Relaxed crystal structures

Mn3CdN (Pm-3m), relaxed in r2SCAN:
{"group": "Pm-3m", "cell": {"a": 4.05}, "sites": [["Cd", "1a", 0, 0, 0], ["N", "1b", 0.5, 0.5, 0.5], ["Mn", "3c", 0, 0.5, 0.5]]}

Mn3HgN (Pm-3m), relaxed in r2SCAN:
{"group": "Pm-3m", "cell": {"a": 4.1}, "sites": [["Hg", "1a", 0, 0, 0], ["N", "1b", 0.5, 0.5, 0.5], ["Mn", "3c", 0, 0.5, 0.5]]}
